Relaxed structures from a DFT study of trimethyl(pyrrolidino)silane adsorbed on bare monoclinic WO3(001)

They can include metastable forms and reference structures, such as a clean host or a free molecule. Learned potentials proposed many of the starting structures, and made any amorphous part.

A slab (C7H17NO96SiW32), relaxed in r2SCAN+rVV10 with the first 64 atoms held:
154
Lattice="10.4162 0 0 -0.0416 10.4161 0 0 0 40" pbc="T T F"
O 4.424 1.112 5
O 9.318 1.441 5.007
O 9.612 6.32 5
O 4.089 6.649 5.007
W 4.149 1.048 6.661
W 9.277 1.123 6.662
O 8.126 4.812 6.746
O 2.88 4.854 6.699
W 4.048 6.331 6.662
W 9.336 6.256 6.661
O 2.897 10.02 6.746
O 8.067 10.062 6.699
O 2.665 2.281 6.782
O 5.561 5.127 6.781
O 7.852 7.489 6.782
O 0.332 10.335 6.781
O 7.856 2.3 7.171
O 0.109 2.528 7.24
O 5.28 2.561 7.194
O 0.368 5.108 7.168
O 2.628 7.508 7.171
O 5.297 7.737 7.24
O 0.051 7.769 7.194
O 5.555 10.316 7.168
W 1.564 3.659 7.407
W 6.673 3.763 7.408
W 6.751 8.867 7.407
W 1.444 8.971 7.408
O 9.296 0.739 8.964
O 3.805 1.02 8.976
O 4.067 5.947 8.964
O 8.992 6.228 8.976
O 1.916 3.687 9.095
O 6.723 4.072 9.104
O 7.103 8.895 9.095
O 1.494 9.28 9.104
W 4.215 0.994 10.665
W 9.344 1.102 10.664
O 0.459 2.131 10.727
O 5.624 2.179 10.667
O 8.207 2.538 10.728
O 0.05 4.708 10.725
W 9.402 6.202 10.665
W 4.115 6.31 10.664
O 5.646 7.339 10.727
O 0.395 7.387 10.667
O 2.978 7.746 10.728
O 5.237 9.916 10.725
O 3.039 2.491 11.233
O 5.211 4.751 11.222
O 2.626 5.152 11.223
O 8.226 7.699 11.233
O -0.018 9.959 11.222
O 7.813 10.36 11.223
W 1.601 3.622 11.293
W 6.707 3.693 11.293
O 7.883 5.107 11.284
W 6.788 8.83 11.293
W 1.478 8.902 11.293
O 2.654 10.315 11.284
O 4.554 1.029 12.857
O 9.432 1.367 12.868
O 9.741 6.237 12.857
O 4.203 6.575 12.868
O 6.741 3.255 12.977
O 1.204 3.59 12.988
O 1.511 8.465 12.978
O 6.392 8.795 12.989
W 4.236 6.126 14.55
W 9.463 0.922 14.551
W 4.155 0.994 14.551
O 2.721 2.134 14.615
O 3.068 4.716 14.558
O 8.325 4.676 14.623
O 5.747 5.088 14.622
W 9.346 6.198 14.554
O 7.916 7.342 14.628
O 3.094 9.885 14.617
O 8.251 9.928 14.557
O 0.512 10.295 14.631
O 7.968 2.087 15.112
O 5.295 2.498 15.115
O 0.494 5.13 15.11
O 2.743 7.293 15.112
O 0.073 7.703 15.123
O 5.673 10.337 15.109
O 0.129 2.447 15.179
W 6.823 3.517 15.183
W 1.539 3.62 15.184
O 5.321 7.651 15.183
W 1.599 8.723 15.178
W 6.724 8.831 15.179
O 9.441 0.56 16.737
O 3.853 0.95 16.745
O 4.226 5.735 16.732
O 9.062 6.13 16.754
O 1.94 3.597 16.876
O 6.872 3.874 16.884
O 7.125 8.829 16.872
O 1.668 9.086 16.88
W 9.491 0.843 18.438
W 4.185 0.977 18.438
W 4.269 6.041 18.43
W 9.379 6.174 18.45
O 5.657 2.094 18.639
O 0.445 7.298 18.607
O 5.669 7.265 18.644
O 0.477 2.058 18.698
O 8.334 2.341 18.684
O 0.162 4.72 18.702
O 3.115 7.539 18.67
O 5.345 9.942 18.696
O 8.289 7.584 19.011
O 0.166 9.9 19.022
O 3.103 2.358 19.074
O 5.388 4.704 19.079
O 2.813 5.026 19.091
O 8.05 4.995 19.122
O 2.833 10.203 19.132
O 8.002 10.24 19.105
W 6.908 3.49 19.188
W 1.589 3.564 19.197
W 1.685 8.694 19.15
W 6.774 8.772 19.161
O 1.649 8.406 20.822
O 6.532 8.676 20.834
O 6.897 3.202 20.855
O 1.344 3.523 20.872
H 10.382 6.563 20.96
H 9.329 9.089 21.129
H 0.383 0.596 21.281
H 8.634 6.665 21.374
C 9.616 6.322 21.706
H 9.263 1.355 21.765
H 9.581 5.238 21.834
C 9.993 0.583 22.021
C 9.332 9.603 22.097
H 8.284 9.653 22.424
H 2.133 6.896 23.114
N 10.147 8.881 23.066
Si 10.105 7.153 23.312
H 1.684 9.657 23.26
C 0.181 0.763 23.413
H 0.951 1.533 23.448
C 0.684 9.782 23.704
C 1.384 6.606 23.853
H 1.412 5.519 23.952
H 9.816 1.017 24.134
H 7.832 7.074 24.292
C 8.822 6.734 24.605
H 8.769 5.654 24.765
H 1.671 7.034 24.816
H 0.774 9.57 24.774
H 9.052 7.206 25.563

A slab (C7H17NO96SiW32), relaxed in r2SCAN+rVV10 with the first 64 atoms held:
154
Lattice="10.4162 0 0 -0.0416 10.4161 0 0 0 40" pbc="T T F"
O 4.424 1.112 5
O 9.318 1.441 5.007
O 9.612 6.32 5
O 4.089 6.649 5.007
W 4.149 1.048 6.661
W 9.277 1.123 6.662
O 8.126 4.812 6.746
O 2.88 4.854 6.699
W 4.048 6.331 6.662
W 9.336 6.256 6.661
O 2.897 10.02 6.746
O 8.067 10.062 6.699
O 2.665 2.281 6.782
O 5.561 5.127 6.781
O 7.852 7.489 6.782
O 0.332 10.335 6.781
O 7.856 2.3 7.171
O 0.109 2.528 7.24
O 5.28 2.561 7.194
O 0.368 5.108 7.168
O 2.628 7.508 7.171
O 5.297 7.737 7.24
O 0.051 7.769 7.194
O 5.555 10.316 7.168
W 1.564 3.659 7.407
W 6.673 3.763 7.408
W 6.751 8.867 7.407
W 1.444 8.971 7.408
O 9.296 0.739 8.964
O 3.805 1.02 8.976
O 4.067 5.947 8.964
O 8.992 6.228 8.976
O 1.916 3.687 9.095
O 6.723 4.072 9.104
O 7.103 8.895 9.095
O 1.494 9.28 9.104
W 4.215 0.994 10.665
W 9.344 1.102 10.664
O 0.459 2.131 10.727
O 5.624 2.179 10.667
O 8.207 2.538 10.728
O 0.05 4.708 10.725
W 9.402 6.202 10.665
W 4.115 6.31 10.664
O 5.646 7.339 10.727
O 0.395 7.387 10.667
O 2.978 7.746 10.728
O 5.237 9.916 10.725
O 3.039 2.491 11.233
O 5.211 4.751 11.222
O 2.626 5.152 11.223
O 8.226 7.699 11.233
O -0.018 9.959 11.222
O 7.813 10.36 11.223
W 1.601 3.622 11.293
W 6.707 3.693 11.293
O 7.883 5.107 11.284
W 6.788 8.83 11.293
W 1.478 8.902 11.293
O 2.654 10.315 11.284
O 4.554 1.029 12.857
O 9.432 1.367 12.868
O 9.741 6.237 12.857
O 4.203 6.575 12.868
O 6.737 3.258 12.979
O 1.203 3.586 12.987
O 1.509 8.469 12.978
O 6.391 8.796 12.989
O 3.062 4.716 14.546
W 9.458 0.924 14.551
W 4.159 0.991 14.554
O 2.726 2.132 14.621
O 8.323 4.674 14.617
O 5.738 5.089 14.634
W 4.225 6.128 14.55
W 9.346 6.197 14.551
O 7.911 7.337 14.614
O 3.094 9.886 14.628
O 8.253 9.927 14.556
O 0.512 10.3 14.635
O 7.966 2.089 15.109
O 5.299 2.495 15.124
O 0.494 5.129 15.108
O 2.736 7.299 15.105
O 0.066 7.706 15.117
O 5.678 10.334 15.115
O 0.129 2.447 15.181
W 6.822 3.521 15.18
W 1.538 3.617 15.183
O 5.317 7.651 15.185
W 1.589 8.729 15.185
W 6.725 8.823 15.174
O 9.44 0.566 16.744
O 4.176 5.752 16.723
O 9.062 6.136 16.741
O 3.86 0.942 16.76
O 1.944 3.599 16.873
O 6.888 3.885 16.882
O 7.15 8.799 16.863
O 1.641 9.08 16.888
W 9.475 0.857 18.444
W 4.211 0.953 18.45
W 4.234 6.064 18.418
W 9.4 6.156 18.433
O 5.669 2.102 18.601
O 0.435 7.297 18.644
O 5.667 7.254 18.607
O 5.358 9.916 18.637
O 0.478 2.052 18.683
O 8.324 2.334 18.707
O 0.167 4.715 18.696
O 3.097 7.546 18.689
O 5.377 4.717 19.043
O 3.11 2.351 19.07
O 2.809 5.02 19.098
O 8.066 4.993 19.134
O 8.3 7.55 19.057
W 6.788 8.737 19.137
O 0.148 9.915 19.081
O 2.828 10.194 19.126
O 7.994 10.216 19.081
W 1.612 3.539 19.195
W 6.881 3.521 19.161
W 1.658 8.719 19.192
O 6.825 3.244 20.832
O 6.492 8.671 20.804
H 5.509 1.219 20.904
O 1.354 3.488 20.865
O 1.651 8.434 20.859
H 8.244 1.17 21.217
H 4.534 10.18 21.373
H 9.169 8.972 21.482
H 0.146 0.605 21.66
C 4.877 0.768 21.674
H 3.989 1.393 21.809
C 8.514 1.095 22.284
C 9.85 0.375 22.455
C 9.385 9.325 22.494
H 8.512 2.118 22.67
H 10.137 8.668 22.928
N 7.544 0.258 22.983
H 7.413 8.559 23.077
Si 5.88 0.706 23.269
C 8.097 9.378 23.31
H 10.308 0.665 23.405
H 6.26 3.15 23.358
H 5.089 8.851 23.921
C 5.855 2.403 24.043
H 4.829 2.695 24.279
H 8.323 9.324 24.386
C 5.11 9.832 24.398
H 4.079 10.097 24.646
H 6.436 2.429 24.967
H 5.666 9.745 25.334

A slab (C7H17NO96SiW32), relaxed in r2SCAN+rVV10 with the first 64 atoms held:
154
Lattice="10.4162 0 0 -0.0416 10.4161 0 0 0 40" pbc="T T F"
O 4.424 1.112 5
O 9.318 1.441 5.007
O 9.612 6.32 5
O 4.089 6.649 5.007
W 4.149 1.048 6.661
W 9.277 1.123 6.662
O 8.126 4.812 6.746
O 2.88 4.854 6.699
W 4.048 6.331 6.662
W 9.336 6.256 6.661
O 2.897 10.02 6.746
O 8.067 10.062 6.699
O 2.665 2.281 6.782
O 5.561 5.127 6.781
O 7.852 7.489 6.782
O 0.332 10.335 6.781
O 7.856 2.3 7.171
O 0.109 2.528 7.24
O 5.28 2.561 7.194
O 0.368 5.108 7.168
O 2.628 7.508 7.171
O 5.297 7.737 7.24
O 0.051 7.769 7.194
O 5.555 10.316 7.168
W 1.564 3.659 7.407
W 6.673 3.763 7.408
W 6.751 8.867 7.407
W 1.444 8.971 7.408
O 9.296 0.739 8.964
O 3.805 1.02 8.976
O 4.067 5.947 8.964
O 8.992 6.228 8.976
O 1.916 3.687 9.095
O 6.723 4.072 9.104
O 7.103 8.895 9.095
O 1.494 9.28 9.104
W 4.215 0.994 10.665
W 9.344 1.102 10.664
O 0.459 2.131 10.727
O 5.624 2.179 10.667
O 8.207 2.538 10.728
O 0.05 4.708 10.725
W 9.402 6.202 10.665
W 4.115 6.31 10.664
O 5.646 7.339 10.727
O 0.395 7.387 10.667
O 2.978 7.746 10.728
O 5.237 9.916 10.725
O 3.039 2.491 11.233
O 5.211 4.751 11.222
O 2.626 5.152 11.223
O 8.226 7.699 11.233
O -0.018 9.959 11.222
O 7.813 10.36 11.223
W 1.601 3.622 11.293
W 6.707 3.693 11.293
O 7.883 5.107 11.284
W 6.788 8.83 11.293
W 1.478 8.902 11.293
O 2.654 10.315 11.284
O 4.554 1.029 12.857
O 9.432 1.367 12.868
O 9.741 6.237 12.857
O 4.203 6.575 12.868
O 6.733 3.254 12.977
O 1.21 3.591 12.989
O 1.508 8.462 12.978
O 6.395 8.797 12.989
W 9.464 0.928 14.551
W 4.155 0.985 14.551
O 2.725 2.132 14.623
O 3.07 4.722 14.572
O 8.32 4.667 14.603
O 5.743 5.09 14.63
W 4.237 6.136 14.554
W 9.339 6.187 14.55
O 7.913 7.339 14.622
O 3.093 9.882 14.614
O 8.257 9.928 14.559
O 0.512 10.296 14.623
O 7.965 2.087 15.109
O 5.293 2.494 15.125
O 0.491 5.128 15.112
O 2.741 7.298 15.115
O 0.066 7.697 15.128
O 5.68 10.337 15.109
O 0.131 2.45 15.172
W 6.816 3.514 15.184
W 1.544 3.621 15.184
O 5.322 7.658 15.18
W 1.585 8.722 15.175
W 6.733 8.832 15.178
O 9.455 0.58 16.732
O 9.025 6.095 16.733
O 3.861 0.917 16.752
O 4.237 5.776 16.751
O 1.941 3.591 16.877
O 6.878 3.876 16.884
O 7.141 8.821 16.871
O 1.642 9.099 16.875
W 4.193 0.938 18.445
W 9.491 0.877 18.431
W 4.269 6.084 18.449
W 9.379 6.136 18.421
O 5.649 2.09 18.633
O 0.425 7.288 18.562
O 5.686 7.281 18.649
O 3.091 7.553 18.643
O 0.483 2.062 18.7
O 8.322 2.341 18.686
O 0.166 4.713 18.699
O 5.357 9.928 18.708
O 8.314 7.557 19.037
O 0.145 9.915 19.049
O 3.107 2.34 19.079
O 5.387 4.713 19.074
O 2.816 5.021 19.067
O 8.057 4.985 19.147
W 1.635 8.694 19.135
O 2.817 10.186 19.133
O 8.01 10.242 19.089
W 6.873 3.497 19.191
W 1.627 3.561 19.196
W 6.828 8.765 19.162
O 1.583 8.365 20.797
O 6.593 8.692 20.838
O 6.842 3.196 20.855
O 1.39 3.538 20.871
H 4.683 7.261 20.962
H 4.382 10.03 21.195
H 3.12 6.454 21.322
H 1.83 0.584 21.545
H 3.878 1.932 21.671
C 4.123 6.672 21.693
H 4.659 5.734 21.865
C 4.351 10.296 22.265
C 2.214 0.787 22.549
C 3.677 1.213 22.468
H 5.388 10.295 22.61
H 1.57 1.533 23.012
N 3.545 9.324 22.994
H 1.432 9.216 23.114
Si 4.026 7.67 23.286
C 2.248 9.903 23.346
H 3.996 1.665 23.412
H 6.46 8.103 23.387
H 1.766 6.874 23.919
C 5.72 7.679 24.067
H 6.034 6.658 24.3
C 2.743 6.917 24.405
H 2.207 10.112 24.427
H 3.027 5.892 24.658
H 5.73 8.257 24.994
H 2.635 7.472 25.339

A slab (C7H17NO96SiW32), relaxed in r2SCAN+rVV10 with the first 64 atoms held:
154
Lattice="10.4162 0 0 -0.0416 10.4161 0 0 0 40" pbc="T T F"
O 4.424 1.112 5
O 9.318 1.441 5.007
O 9.612 6.32 5
O 4.089 6.649 5.007
W 4.149 1.048 6.661
W 9.277 1.123 6.662
O 8.126 4.812 6.746
O 2.88 4.854 6.699
W 4.048 6.331 6.662
W 9.336 6.256 6.661
O 2.897 10.02 6.746
O 8.067 10.062 6.699
O 2.665 2.281 6.782
O 5.561 5.127 6.781
O 7.852 7.489 6.782
O 0.332 10.335 6.781
O 7.856 2.3 7.171
O 0.109 2.528 7.24
O 5.28 2.561 7.194
O 0.368 5.108 7.168
O 2.628 7.508 7.171
O 5.297 7.737 7.24
O 0.051 7.769 7.194
O 5.555 10.316 7.168
W 1.564 3.659 7.407
W 6.673 3.763 7.408
W 6.751 8.867 7.407
W 1.444 8.971 7.408
O 9.296 0.739 8.964
O 3.805 1.02 8.976
O 4.067 5.947 8.964
O 8.992 6.228 8.976
O 1.916 3.687 9.095
O 6.723 4.072 9.104
O 7.103 8.895 9.095
O 1.494 9.28 9.104
W 4.215 0.994 10.665
W 9.344 1.102 10.664
O 0.459 2.131 10.727
O 5.624 2.179 10.667
O 8.207 2.538 10.728
O 0.05 4.708 10.725
W 9.402 6.202 10.665
W 4.115 6.31 10.664
O 5.646 7.339 10.727
O 0.395 7.387 10.667
O 2.978 7.746 10.728
O 5.237 9.916 10.725
O 3.039 2.491 11.233
O 5.211 4.751 11.222
O 2.626 5.152 11.223
O 8.226 7.699 11.233
O -0.018 9.959 11.222
O 7.813 10.36 11.223
W 1.601 3.622 11.293
W 6.707 3.693 11.293
O 7.883 5.107 11.284
W 6.788 8.83 11.293
W 1.478 8.902 11.293
O 2.654 10.315 11.284
O 4.554 1.029 12.857
O 9.432 1.367 12.868
O 9.741 6.237 12.857
O 4.203 6.575 12.868
O 6.741 3.251 12.976
O 1.208 3.592 12.99
O 1.512 8.46 12.977
O 6.394 8.802 12.988
W 9.336 6.198 14.549
W 9.472 0.925 14.552
W 4.155 0.989 14.552
O 2.727 2.133 14.626
O 3.069 4.723 14.564
O 8.322 4.672 14.614
O 5.748 5.084 14.614
W 4.246 6.131 14.55
O 7.909 7.344 14.611
O 3.096 9.881 14.618
O 8.259 9.929 14.571
O 0.517 10.294 14.618
O 7.973 2.085 15.12
O 5.298 2.494 15.119
O 0.485 5.131 15.114
O 2.743 7.292 15.122
O 0.066 7.7 15.12
O 5.68 10.338 15.112
O 0.136 2.449 15.174
W 6.824 3.51 15.185
W 1.541 3.63 15.178
O 5.321 7.656 15.175
W 1.594 8.717 15.175
W 6.731 8.834 15.184
O 9.479 0.563 16.745
O 4.271 5.75 16.729
O 9.005 6.137 16.739
O 3.873 0.919 16.752
O 1.94 3.617 16.871
O 6.873 3.873 16.886
O 7.13 8.809 16.877
O 1.64 9.089 16.875
W 4.177 0.95 18.449
W 9.512 0.857 18.446
W 4.293 6.063 18.426
W 9.349 6.162 18.429
O 0.419 7.292 18.593
O 3.111 7.544 18.623
O 0.481 2.074 18.687
O 5.651 2.086 18.653
O 8.322 2.326 18.682
O 0.158 4.733 18.677
O 5.679 7.272 18.693
O 5.353 9.932 18.71
O 3.09 2.368 19.017
O 5.391 4.704 19.082
O 2.827 5.046 19.075
O 8.058 4.977 19.138
O 8.296 7.561 19.071
W 1.662 8.665 19.14
O 0.161 9.905 19.072
O 2.816 10.185 19.108
O 8.012 10.233 19.093
W 6.89 3.47 19.194
W 1.611 3.595 19.16
W 6.796 8.79 19.2
O 1.384 3.563 20.84
O 1.67 8.344 20.803
O 6.882 3.183 20.862
O 6.559 8.746 20.874
H 1.429 0.795 21.06
H 4.02 1.789 21.115
H 9.779 2.01 21.15
H 3.821 0.067 21.569
H 9.161 0.396 21.601
C 4.151 1.051 21.912
C 9.847 1.197 21.884
C 0.878 0.72 22.006
H 5.216 0.992 22.148
H 0.877 10.08 22.302
N 1.478 1.57 23.024
H 3.335 4.058 22.971
H 0.528 3.437 23.249
C 9.554 1.767 23.272
H 8.724 2.473 23.276
Si 3.182 1.636 23.4
C 0.469 2.415 23.65
C 3.606 3.405 23.803
H 9.323 0.954 23.966
H 4.68 3.508 23.977
H 3.262 9.899 24.623
H 0.622 2.477 24.732
H 3.089 3.762 24.696
C 3.544 0.521 24.858
H 4.603 0.568 25.127
H 2.962 0.812 25.736

A slab (C7H17NO96SiW32), relaxed in r2SCAN+rVV10 with the first 64 atoms held:
154
Lattice="10.4162 0 0 -0.0416 10.4161 0 0 0 40" pbc="T T F"
O 4.424 1.112 5
O 9.318 1.441 5.007
O 9.612 6.32 5
O 4.089 6.649 5.007
W 4.149 1.048 6.661
W 9.277 1.123 6.662
O 8.126 4.812 6.746
O 2.88 4.854 6.699
W 4.048 6.331 6.662
W 9.336 6.256 6.661
O 2.897 10.02 6.746
O 8.067 10.062 6.699
O 2.665 2.281 6.782
O 5.561 5.127 6.781
O 7.852 7.489 6.782
O 0.332 10.335 6.781
O 7.856 2.3 7.171
O 0.109 2.528 7.24
O 5.28 2.561 7.194
O 0.368 5.108 7.168
O 2.628 7.508 7.171
O 5.297 7.737 7.24
O 0.051 7.769 7.194
O 5.555 10.316 7.168
W 1.564 3.659 7.407
W 6.673 3.763 7.408
W 6.751 8.867 7.407
W 1.444 8.971 7.408
O 9.296 0.739 8.964
O 3.805 1.02 8.976
O 4.067 5.947 8.964
O 8.992 6.228 8.976
O 1.916 3.687 9.095
O 6.723 4.072 9.104
O 7.103 8.895 9.095
O 1.494 9.28 9.104
W 4.215 0.994 10.665
W 9.344 1.102 10.664
O 0.459 2.131 10.727
O 5.624 2.179 10.667
O 8.207 2.538 10.728
O 0.05 4.708 10.725
W 9.402 6.202 10.665
W 4.115 6.31 10.664
O 5.646 7.339 10.727
O 0.395 7.387 10.667
O 2.978 7.746 10.728
O 5.237 9.916 10.725
O 3.039 2.491 11.233
O 5.211 4.751 11.222
O 2.626 5.152 11.223
O 8.226 7.699 11.233
O -0.018 9.959 11.222
O 7.813 10.36 11.223
W 1.601 3.622 11.293
W 6.707 3.693 11.293
O 7.883 5.107 11.284
W 6.788 8.83 11.293
W 1.478 8.902 11.293
O 2.654 10.315 11.284
O 4.554 1.029 12.857
O 9.432 1.367 12.868
O 9.741 6.237 12.857
O 4.203 6.575 12.868
O 6.749 3.263 12.98
O 1.194 3.599 13.004
O 1.512 8.474 12.98
O 6.362 8.805 12.983
W 9.437 0.898 14.546
O 3.058 4.712 14.538
W 9.315 6.239 14.547
O 8.233 9.916 14.5
W 4.153 1.007 14.552
O 2.71 2.137 14.575
O 8.326 4.684 14.65
O 5.741 5.089 14.627
W 4.234 6.128 14.55
O 7.879 7.344 14.55
O 3.086 9.892 14.643
O 0.5 10.294 14.647
O 7.969 2.086 15.114
O 5.296 2.504 15.097
W 1.513 3.624 15.097
O 0.488 5.117 15.126
O 2.73 7.29 15.098
O 0.062 7.705 15.098
O 5.667 10.345 15.129
O 0.133 2.448 15.174
W 6.829 3.524 15.19
O 5.304 7.655 15.188
W 1.601 8.728 15.194
W 6.704 8.837 15.164
O 9.384 0.496 16.706
O 3.832 1 16.723
O 4.193 5.753 16.703
O 8.994 6.25 16.708
O 7.183 8.809 16.831
O 1.977 3.561 16.85
O 6.851 3.862 16.897
O 1.648 9.041 16.905
W 9.421 0.841 18.399
W 4.173 0.958 18.418
W 4.259 6.113 18.393
W 9.319 6.213 18.405
O 0.267 2.263 18.482
O 0.33 4.929 18.476
O 5.485 7.494 18.496
O 5.526 10.149 18.567
O 8.119 2.173 18.722
O 5.431 2.309 18.784
W 1.579 3.57 18.792
O 2.924 7.375 18.827
O 0.229 7.492 18.784
O 2.957 4.831 19.016
O 2.856 2.199 19.066
O 8.251 4.842 19.107
O 5.544 4.965 19.139
O 8.06 7.406 19.096
O 0.316 10.149 19.099
O 3.011 10.054 19.145
O 8.147 10.064 19.148
W 6.86 3.524 19.228
W 6.741 8.787 19.173
W 1.617 8.735 19.261
O 1.17 3.619 20.673
H 3.947 3.734 20.847
O 6.35 8.752 20.828
O 6.88 3.309 20.918
H 2.626 5.863 20.974
O 1.601 8.535 20.953
H 2.867 1.281 21.684
C 4.167 3.963 21.888
H 4.942 4.724 21.918
C 2.589 5.857 22.059
H 4.442 7.007 22.126
Si 1.51 3.275 22.197
H 1.303 0.862 22.345
C 2.139 1.56 22.448
H 4.519 3.072 22.402
H 1.565 6.077 22.363
N 2.922 4.464 22.562
C 3.586 6.78 22.762
H 9.63 3.218 22.911
H 3.102 7.729 22.981
C 0.1 3.725 23.305
H 10.291 4.792 23.305
H 2.581 1.404 23.435
C 3.2 4.72 24.014
H 5.087 5.796 24.015
C 4.019 6.014 24.035
H 0.244 3.392 24.335
H 3.701 3.855 24.447
H 2.237 4.86 24.506
H 3.819 6.572 24.948

A slab (C7H17NO96SiW32), relaxed in r2SCAN+rVV10 with the first 64 atoms held:
154
Lattice="10.4162 0 0 -0.0416 10.4161 0 0 0 40" pbc="T T F"
O 4.424 1.112 5
O 9.318 1.441 5.007
O 9.612 6.32 5
O 4.089 6.649 5.007
W 4.149 1.048 6.661
W 9.277 1.123 6.662
O 8.126 4.812 6.746
O 2.88 4.854 6.699
W 4.048 6.331 6.662
W 9.336 6.256 6.661
O 2.897 10.02 6.746
O 8.067 10.062 6.699
O 2.665 2.281 6.782
O 5.561 5.127 6.781
O 7.852 7.489 6.782
O 0.332 10.335 6.781
O 7.856 2.3 7.171
O 0.109 2.528 7.24
O 5.28 2.561 7.194
O 0.368 5.108 7.168
O 2.628 7.508 7.171
O 5.297 7.737 7.24
O 0.051 7.769 7.194
O 5.555 10.316 7.168
W 1.564 3.659 7.407
W 6.673 3.763 7.408
W 6.751 8.867 7.407
W 1.444 8.971 7.408
O 9.296 0.739 8.964
O 3.805 1.02 8.976
O 4.067 5.947 8.964
O 8.992 6.228 8.976
O 1.916 3.687 9.095
O 6.723 4.072 9.104
O 7.103 8.895 9.095
O 1.494 9.28 9.104
W 4.215 0.994 10.665
W 9.344 1.102 10.664
O 0.459 2.131 10.727
O 5.624 2.179 10.667
O 8.207 2.538 10.728
O 0.05 4.708 10.725
W 9.402 6.202 10.665
W 4.115 6.31 10.664
O 5.646 7.339 10.727
O 0.395 7.387 10.667
O 2.978 7.746 10.728
O 5.237 9.916 10.725
O 3.039 2.491 11.233
O 5.211 4.751 11.222
O 2.626 5.152 11.223
O 8.226 7.699 11.233
O -0.018 9.959 11.222
O 7.813 10.36 11.223
W 1.601 3.622 11.293
W 6.707 3.693 11.293
O 7.883 5.107 11.284
W 6.788 8.83 11.293
W 1.478 8.902 11.293
O 2.654 10.315 11.284
O 4.554 1.029 12.857
O 9.432 1.367 12.868
O 9.741 6.237 12.857
O 4.203 6.575 12.868
O 6.74 3.256 12.977
O 1.205 3.59 12.988
O 1.511 8.465 12.978
O 6.392 8.795 12.989
W 4.236 6.127 14.55
W 9.462 0.922 14.551
W 4.155 0.994 14.551
O 2.721 2.134 14.616
O 3.068 4.717 14.559
O 8.325 4.675 14.621
O 5.746 5.088 14.622
W 9.345 6.197 14.553
O 7.916 7.342 14.627
O 3.094 9.885 14.617
O 8.251 9.928 14.556
O 0.512 10.295 14.631
O 7.967 2.088 15.112
O 5.296 2.497 15.116
O 0.494 5.13 15.111
O 2.743 7.293 15.112
O 0.072 7.703 15.123
O 5.674 10.337 15.109
O 0.13 2.447 15.179
W 6.822 3.517 15.184
W 1.539 3.62 15.185
O 5.321 7.651 15.184
W 1.597 8.723 15.178
W 6.725 8.831 15.18
O 9.44 0.561 16.733
O 3.854 0.949 16.744
O 4.226 5.739 16.734
O 9.057 6.129 16.75
O 1.941 3.596 16.877
O 6.872 3.876 16.885
O 7.127 8.826 16.873
O 1.665 9.085 16.881
W 9.485 0.85 18.433
W 4.186 0.972 18.437
W 4.265 6.047 18.431
W 9.379 6.168 18.445
O 5.653 2.1 18.643
O 0.441 7.301 18.611
O 0.474 2.062 18.698
O 8.328 2.34 18.678
O 0.168 4.724 18.7
O 5.667 7.27 18.65
O 3.11 7.538 18.672
O 5.353 9.946 18.696
O 8.29 7.579 19.021
O 0.168 9.907 19.024
O 3.1 2.353 19.077
O 5.393 4.713 19.086
O 2.818 5.021 19.094
O 8.056 4.992 19.125
W 1.676 8.697 19.149
O 2.837 10.198 19.131
O 8.009 10.236 19.108
W 6.899 3.493 19.19
W 1.593 3.56 19.198
W 6.778 8.768 19.164
O 1.642 8.415 20.825
O 6.538 8.683 20.84
O 6.9 3.202 20.858
O 1.343 3.522 20.874
H 10.386 6.556 20.969
H 9.353 9.097 21.113
H 0.361 0.641 21.262
H 8.646 6.669 21.406
H 9.225 1.365 21.746
C 9.632 6.331 21.732
H 9.597 5.247 21.872
C 9.972 0.61 22.002
C 9.343 9.617 22.077
H 8.295 9.637 22.405
N 10.169 8.913 23.048
H 2.176 6.957 23.059
H 1.682 9.72 23.24
Si 10.153 7.174 23.313
C 0.156 0.804 23.394
H 0.915 1.585 23.425
C 0.683 9.833 23.688
C 1.451 6.665 23.822
H 1.498 5.578 23.93
H 9.789 1.048 24.116
H 7.906 7.119 24.355
C 8.906 6.797 24.654
H 8.867 5.723 24.849
H 1.754 7.107 24.773
H 0.779 9.615 24.757
H 9.159 7.301 25.589
